Relaxed structures from a DFT study of VB2 (P6/mmm)

They can include metastable forms and reference structures, such as a clean host or a free molecule. Learned potentials proposed many of the starting structures, and made any amorphous part.

A crystal (2 B and 1 V atoms), relaxed in rev-vdW-DF2:
3
Lattice="2.9887 0 0 -1.4943 2.5883 0 0 0 3.0196" pbc="T T T"
V 0 0 0
B 1.494 0.863 1.51
B 0 1.726 1.51
